Relaxed structures from a DFT study of the etch step *HfF5 + HCl(g) → *HfF5-Cl + H (on 1 F) (HCl splitting its H-Cl bond) on fluorinated monoclinic HfO2(-111), with 18.3 F per nm²

They can include metastable forms and reference structures, such as a clean host or a free molecule. Learned potentials proposed many of the starting structures, and made any amorphous part.

A slab (F48Hf36O48), relaxed in r2SCAN+rVV10 with the first 48 atoms held:
132
Lattice="11.8704 0 0 -4.9449 11.0328 0 0 0 27.5" pbc="T T F"
F 9.338 1.95 6.002
F 3.736 5.632 6
F -1.868 9.308 6
F 6.496 1.331 6.55
F 0.893 5.012 6.549
F 7.156 8.689 6.55
F 2.478 2.904 6.79
F 8.741 6.584 6.793
F 3.136 10.257 6.793
F -0.059 2.375 6.91
F 6.208 6.051 6.912
F 0.603 9.726 6.913
F 7.902 3.656 7.112
F 2.297 7.333 7.113
F -3.308 11.009 7.113
F 10.588 0.273 7.436
F 4.982 3.952 7.436
F -0.624 7.63 7.437
O 4.238 0.622 7.831
Hf 9.644 2.478 7.787
O -1.368 4.301 7.831
Hf 4.039 6.155 7.787
O 4.898 7.978 7.832
Hf -1.566 9.832 7.786
Hf 6.326 0.195 8.047
Hf 0.721 3.875 8.045
Hf 6.986 7.552 8.046
Hf 3.796 2.488 8.232
Hf -1.809 6.166 8.234
Hf 4.457 9.844 8.233
F 8.348 0.873 8.5
F 2.743 4.551 8.499
F -2.862 8.229 8.502
Hf 0.484 0.349 8.714
Hf 6.749 4.027 8.713
Hf 1.143 7.705 8.713
F 1.806 2.053 8.871
O 5.873 2.157 8.941
F 8.072 5.729 8.873
O 0.267 5.835 8.941
F 2.467 9.407 8.875
O 6.533 9.512 8.942
O -0.677 2.062 9.205
O 5.588 5.74 9.205
O -0.017 9.419 9.206
O 8.494 3.226 9.455
O 2.889 6.904 9.455
O -2.716 10.583 9.456
O 3.811 2.913 10.171
O -1.794 6.592 10.172
O 4.471 10.269 10.172
O 6.601 0.201 10.479
O 0.996 3.879 10.478
O 7.261 7.557 10.479
O 0.211 0.251 10.816
O 6.477 3.929 10.815
O 0.871 7.606 10.816
Hf 5.504 1.972 11.088
Hf -0.102 5.65 11.089
Hf 6.164 9.327 11.089
O 4.212 0.419 11.27
Hf -0.292 2.311 11.297
O -1.394 4.097 11.268
Hf 5.973 5.988 11.298
O 4.871 7.774 11.269
Hf 0.368 9.666 11.298
O 9.632 1.684 11.536
Hf 8.53 3.47 11.513
O 4.026 5.361 11.536
Hf 2.925 7.147 11.513
O -1.579 9.039 11.536
Hf -2.681 10.825 11.513
Hf 8.343 0.131 11.717
Hf 2.737 3.808 11.716
Hf -2.868 7.486 11.717
O 1.761 1.851 11.988
O 8.026 5.529 11.988
O 2.421 9.206 11.989
O 7.244 1.902 12.33
O 1.639 5.58 12.331
O -3.967 9.258 12.332
O 4.432 2.863 12.638
O -1.174 6.541 12.639
O 5.091 10.218 12.639
O -0.263 2.55 13.353
O 6.003 6.227 13.353
O 0.397 9.904 13.353
O 2.653 0.049 13.606
O 8.918 3.727 13.606
O 3.312 7.403 13.606
F 0.171 0.049 13.941
O 2.367 3.62 13.857
F 6.437 3.727 13.939
O -3.239 7.298 13.859
F 0.831 7.404 13.941
O 3.026 10.976 13.859
Hf 1.492 1.756 14.087
Hf 7.757 5.434 14.087
Hf 2.152 9.111 14.087
F 5.497 1.214 14.314
F -0.108 4.892 14.315
F 6.157 8.569 14.315
Hf 4.446 3.283 14.573
Hf -1.16 6.961 14.575
Hf 5.105 10.639 14.575
Hf 7.519 1.897 14.769
Hf 1.915 5.575 14.765
Hf -3.692 9.253 14.768
O 9.609 1.474 14.97
Hf -1.41 3.299 15.035
O 4.004 5.151 14.968
Hf 4.855 6.976 15.036
O -1.602 8.829 14.971
Hf -0.75 10.654 15.035
F 3.253 1.828 15.378
F -2.353 5.505 15.378
F 3.913 9.182 15.378
F 0.339 2.123 15.692
F 6.604 5.8 15.692
F 0.999 9.479 15.692
F 8.316 3.388 15.908
F 2.71 7.063 15.907
F -2.896 10.744 15.907
F 5.777 2.861 16.012
F 0.169 6.54 16.014
F 6.435 10.216 16.014
F 7.358 0.752 16.26
F 1.752 4.429 16.256
F 8.016 8.107 16.259
F 4.51 0.15 16.818
F -1.095 3.825 16.818
F 5.169 7.502 16.819

A slab (ClF48HHf36O48), relaxed in r2SCAN+rVV10 with the first 48 atoms held:
134
Lattice="11.8704 0 0 -4.9449 11.0328 0 0 0 27.5" pbc="T T F"
F 9.338 1.95 6.002
F 3.736 5.632 6
F -1.868 9.308 6
F 6.496 1.331 6.55
F 0.893 5.012 6.549
F 7.156 8.689 6.55
F 2.478 2.904 6.79
F 8.741 6.584 6.793
F 3.136 10.257 6.793
F -0.059 2.375 6.91
F 6.208 6.051 6.912
F 0.603 9.726 6.913
F 7.902 3.656 7.112
F 2.297 7.333 7.113
F -3.308 11.009 7.113
F 10.588 0.273 7.436
F 4.982 3.952 7.436
F -0.624 7.63 7.437
O 4.238 0.622 7.831
Hf 9.644 2.478 7.787
O -1.368 4.301 7.831
Hf 4.039 6.155 7.787
O 4.898 7.978 7.832
Hf -1.566 9.832 7.786
Hf 6.326 0.195 8.047
Hf 0.721 3.875 8.045
Hf 6.986 7.552 8.046
Hf 3.796 2.488 8.232
Hf -1.809 6.166 8.234
Hf 4.457 9.844 8.233
F 8.348 0.873 8.5
F 2.743 4.551 8.499
F -2.862 8.229 8.502
Hf 0.484 0.349 8.714
Hf 6.749 4.027 8.713
Hf 1.143 7.705 8.713
F 1.806 2.053 8.871
O 5.873 2.157 8.941
F 8.072 5.729 8.873
O 0.267 5.835 8.941
F 2.467 9.407 8.875
O 6.533 9.512 8.942
O -0.677 2.062 9.205
O 5.588 5.74 9.205
O -0.017 9.419 9.206
O 8.494 3.226 9.455
O 2.889 6.904 9.455
O -2.716 10.583 9.456
O 3.811 2.911 10.171
O -1.794 6.594 10.171
O 4.471 10.267 10.175
O 6.604 0.202 10.484
O 0.997 3.88 10.476
O 7.259 7.56 10.479
O 0.211 0.251 10.816
O 6.476 3.926 10.815
O 0.871 7.606 10.815
Hf 5.504 1.972 11.09
Hf -0.103 5.65 11.088
Hf 6.163 9.328 11.093
O 4.212 0.419 11.271
Hf -0.293 2.311 11.293
O -1.395 4.097 11.257
Hf 5.972 5.988 11.296
O 4.871 7.774 11.276
Hf 0.369 9.665 11.3
O 9.632 1.684 11.536
Hf 8.53 3.471 11.51
O 4.024 5.361 11.531
Hf 2.923 7.147 11.513
O -1.579 9.039 11.536
Hf -2.68 10.825 11.515
Hf 8.344 0.129 11.723
Hf 2.737 3.808 11.714
Hf -2.868 7.486 11.716
O 1.759 1.852 11.987
O 8.02 5.532 11.981
O 2.422 9.202 11.992
O 7.247 1.902 12.339
O 1.636 5.579 12.332
O -3.966 9.258 12.335
O 4.433 2.867 12.637
O -1.176 6.537 12.638
O 5.091 10.218 12.65
O -0.259 2.567 13.347
O 5.994 6.212 13.353
O 0.397 9.9 13.354
O 2.654 0.056 13.605
O 8.933 3.753 13.592
O 3.306 7.391 13.61
F 0.168 0.061 13.934
O 2.369 3.623 13.856
F 6.443 3.718 13.945
O -3.242 7.292 13.856
F 0.826 7.398 13.942
O 3.02 10.963 13.861
Hf 1.493 1.759 14.085
Hf 7.753 5.435 14.084
Hf 2.149 9.104 14.092
F 5.484 1.212 14.306
F -0.109 4.896 14.321
F 6.155 8.551 14.299
Hf 4.445 3.284 14.575
Hf -1.166 6.96 14.576
Hf 5.109 10.64 14.586
Hf 7.508 1.881 14.764
Hf 1.918 5.579 14.76
Hf -3.697 9.248 14.771
O 9.602 1.485 14.904
Hf -1.417 3.304 15.008
O 4.002 5.149 14.981
Hf 4.855 6.974 15.038
O -1.605 8.828 14.961
Hf -0.754 10.651 15.036
F 3.245 1.834 15.381
F -2.352 5.497 15.387
F 3.918 9.175 15.378
F 0.328 2.124 15.685
F 6.603 5.797 15.693
F 0.991 9.467 15.694
F 8.315 3.374 15.892
F 2.705 7.067 15.91
F -2.887 10.738 15.906
F 5.77 2.852 16.014
F 0.157 6.545 16.02
F 6.478 10.173 15.986
F 7.338 0.729 16.243
F 1.736 4.434 16.252
F 8.036 8.082 16.251
F 4.513 0.154 16.815
F -1.127 3.779 16.834
F 5.174 7.504 16.819
H 10.416 2.21 18.051
Cl 10.018 0.999 18.242

A slab (ClF48HHf36O48), relaxed in r2SCAN+rVV10 with the first 48 atoms held:
134
Lattice="11.8704 0 0 -4.9449 11.0328 0 0 0 27.5" pbc="T T F"
F 9.338 1.95 6.002
F 3.736 5.632 6
F -1.868 9.308 6
F 6.496 1.331 6.55
F 0.893 5.012 6.549
F 7.156 8.689 6.55
F 2.478 2.904 6.79
F 8.741 6.584 6.793
F 3.136 10.257 6.793
F -0.059 2.375 6.91
F 6.208 6.051 6.912
F 0.603 9.726 6.913
F 7.902 3.656 7.112
F 2.297 7.333 7.113
F -3.308 11.009 7.113
F 10.588 0.273 7.436
F 4.982 3.952 7.436
F -0.624 7.63 7.437
O 4.238 0.622 7.831
Hf 9.644 2.478 7.787
O -1.368 4.301 7.831
Hf 4.039 6.155 7.787
O 4.898 7.978 7.832
Hf -1.566 9.832 7.786
Hf 6.326 0.195 8.047
Hf 0.721 3.875 8.045
Hf 6.986 7.552 8.046
Hf 3.796 2.488 8.232
Hf -1.809 6.166 8.234
Hf 4.457 9.844 8.233
F 8.348 0.873 8.5
F 2.743 4.551 8.499
F -2.862 8.229 8.502
Hf 0.484 0.349 8.714
Hf 6.749 4.027 8.713
Hf 1.143 7.705 8.713
F 1.806 2.053 8.871
O 5.873 2.157 8.941
F 8.072 5.729 8.873
O 0.267 5.835 8.941
F 2.467 9.407 8.875
O 6.533 9.512 8.942
O -0.677 2.062 9.205
O 5.588 5.74 9.205
O -0.017 9.419 9.206
O 8.494 3.226 9.455
O 2.889 6.904 9.455
O -2.716 10.583 9.456
O 3.811 2.911 10.171
O -1.794 6.594 10.171
O 4.471 10.267 10.175
O 6.604 0.202 10.484
O 0.996 3.879 10.476
O 7.259 7.56 10.479
O 0.211 0.251 10.816
O 6.476 3.926 10.815
O 0.871 7.606 10.815
Hf 5.505 1.972 11.09
Hf -0.102 5.65 11.088
Hf 6.163 9.328 11.092
O 4.212 0.419 11.271
Hf -0.293 2.311 11.293
O -1.395 4.097 11.258
Hf 5.972 5.988 11.296
O 4.871 7.774 11.275
Hf 0.369 9.665 11.3
O 9.631 1.684 11.536
Hf 8.53 3.471 11.511
O 4.024 5.361 11.531
Hf 2.923 7.147 11.513
O -1.579 9.039 11.536
Hf -2.68 10.825 11.515
Hf 8.344 0.129 11.723
Hf 2.737 3.808 11.714
Hf -2.868 7.486 11.716
O 1.759 1.852 11.988
O 8.02 5.532 11.981
O 2.421 9.202 11.991
O 7.247 1.902 12.339
O 1.637 5.579 12.331
O -3.966 9.259 12.334
O 4.433 2.868 12.637
O -1.176 6.538 12.638
O 5.092 10.218 12.65
O -0.26 2.565 13.347
O 5.994 6.212 13.353
O 0.397 9.9 13.355
O 2.653 0.056 13.605
O 8.934 3.754 13.593
O 3.306 7.392 13.61
F 0.168 0.06 13.936
O 2.368 3.623 13.856
F 6.444 3.718 13.946
O -3.242 7.293 13.855
F 0.827 7.397 13.942
O 3.02 10.963 13.86
Hf 1.492 1.759 14.085
Hf 7.754 5.436 14.083
Hf 2.148 9.104 14.092
F 5.484 1.212 14.306
F -0.109 4.894 14.319
F 6.155 8.552 14.3
Hf 4.446 3.282 14.575
Hf -1.165 6.959 14.576
Hf 5.108 10.639 14.585
Hf 7.509 1.88 14.765
Hf 1.916 5.577 14.762
Hf -3.697 9.247 14.773
O 9.602 1.483 14.905
Hf -1.417 3.302 15.008
O 4.002 5.148 14.98
Hf 4.855 6.973 15.037
O -1.605 8.826 14.963
Hf -0.754 10.65 15.036
F 3.244 1.835 15.382
F -2.353 5.499 15.387
F 3.916 9.176 15.379
F 0.327 2.122 15.685
F 6.604 5.796 15.692
F 0.989 9.465 15.694
F 8.32 3.37 15.895
F 2.705 7.066 15.911
F -2.884 10.736 15.908
F 5.773 2.852 16.014
F 0.159 6.541 16.019
F 6.475 10.176 15.99
F 7.337 0.724 16.242
F 1.738 4.43 16.254
F 8.034 8.082 16.254
F 4.515 0.156 16.814
F -1.116 3.794 16.828
F 5.174 7.502 16.818
H 10.412 2.248 18.066
Cl 9.985 1.048 18.261

A slab (ClF48HHf36O48), relaxed in r2SCAN+rVV10 with the first 48 atoms held:
134
Lattice="11.8704 0 0 -4.9449 11.0328 0 0 0 27.5" pbc="T T F"
F 9.338 1.95 6.002
F 3.736 5.632 6
F -1.868 9.308 6
F 6.496 1.331 6.55
F 0.893 5.012 6.549
F 7.156 8.689 6.55
F 2.478 2.904 6.79
F 8.741 6.584 6.793
F 3.136 10.257 6.793
F -0.059 2.375 6.91
F 6.208 6.051 6.912
F 0.603 9.726 6.913
F 7.902 3.656 7.112
F 2.297 7.333 7.113
F -3.308 11.009 7.113
F 10.588 0.273 7.436
F 4.982 3.952 7.436
F -0.624 7.63 7.437
O 4.238 0.622 7.831
Hf 9.644 2.478 7.787
O -1.368 4.301 7.831
Hf 4.039 6.155 7.787
O 4.898 7.978 7.832
Hf -1.566 9.832 7.786
Hf 6.326 0.195 8.047
Hf 0.721 3.875 8.045
Hf 6.986 7.552 8.046
Hf 3.796 2.488 8.232
Hf -1.809 6.166 8.234
Hf 4.457 9.844 8.233
F 8.348 0.873 8.5
F 2.743 4.551 8.499
F -2.862 8.229 8.502
Hf 0.484 0.349 8.714
Hf 6.749 4.027 8.713
Hf 1.143 7.705 8.713
F 1.806 2.053 8.871
O 5.873 2.157 8.941
F 8.072 5.729 8.873
O 0.267 5.835 8.941
F 2.467 9.407 8.875
O 6.533 9.512 8.942
O -0.677 2.062 9.205
O 5.588 5.74 9.205
O -0.017 9.419 9.206
O 8.494 3.226 9.455
O 2.889 6.904 9.455
O -2.716 10.583 9.456
O 3.81 2.912 10.171
O -1.795 6.591 10.172
O 4.471 10.269 10.172
O 6.601 0.202 10.479
O 0.996 3.879 10.478
O 7.261 7.556 10.479
O 0.211 0.251 10.816
O 6.477 3.929 10.815
O 0.871 7.606 10.816
Hf 5.504 1.972 11.088
Hf -0.101 5.65 11.088
Hf 6.164 9.327 11.089
O 4.211 0.419 11.269
Hf -0.293 2.311 11.296
O -1.394 4.097 11.269
Hf 5.972 5.988 11.298
O 4.871 7.774 11.269
Hf 0.368 9.666 11.298
O 9.632 1.684 11.535
Hf 8.529 3.469 11.512
O 4.026 5.361 11.535
Hf 2.924 7.148 11.514
O -1.579 9.039 11.536
Hf -2.68 10.825 11.514
Hf 8.342 0.131 11.717
Hf 2.738 3.808 11.716
Hf -2.868 7.486 11.716
O 1.758 1.852 11.99
O 8.025 5.528 11.989
O 2.421 9.207 11.989
O 7.245 1.903 12.33
O 1.639 5.58 12.332
O -3.966 9.258 12.331
O 4.433 2.865 12.639
O -1.175 6.542 12.638
O 5.091 10.218 12.639
O -0.267 2.548 13.354
O 6.001 6.225 13.354
O 0.397 9.905 13.353
O 2.655 0.052 13.605
O 8.923 3.728 13.605
O 3.313 7.404 13.605
F 0.172 0.048 13.941
O 2.367 3.618 13.855
F 6.441 3.724 13.941
O -3.239 7.297 13.858
F 0.831 7.405 13.936
O 3.026 10.976 13.859
Hf 1.493 1.755 14.088
Hf 7.756 5.435 14.087
Hf 2.151 9.11 14.087
F 5.497 1.213 14.313
F -0.111 4.888 14.304
F 6.155 8.568 14.313
Hf 4.447 3.282 14.575
Hf -1.16 6.961 14.573
Hf 5.105 10.635 14.575
Hf 7.518 1.893 14.774
Hf 1.912 5.573 14.769
Hf -3.693 9.25 14.772
O 9.611 1.472 14.969
Hf -1.41 3.295 15.022
O 4.001 5.147 14.974
Hf 4.853 6.974 15.038
O -1.603 8.828 14.969
Hf -0.75 10.653 15.036
F 3.251 1.83 15.379
F -2.351 5.503 15.378
F 3.91 9.182 15.378
F 0.332 2.119 15.692
F 6.603 5.795 15.693
F 0.997 9.477 15.691
F 8.33 3.381 15.911
F 2.712 7.059 15.908
F -2.894 10.742 15.907
F 5.785 2.856 16.01
F 0.179 6.525 16.001
F 6.439 10.213 16.012
F 1.739 4.407 16.245
F 7.361 0.744 16.262
F 8.016 8.1 16.258
F 4.517 0.159 16.812
F -1.071 3.846 16.813
F 5.18 7.515 16.813
H -0.035 4.758 18.246
Cl 0.449 5.52 19.161
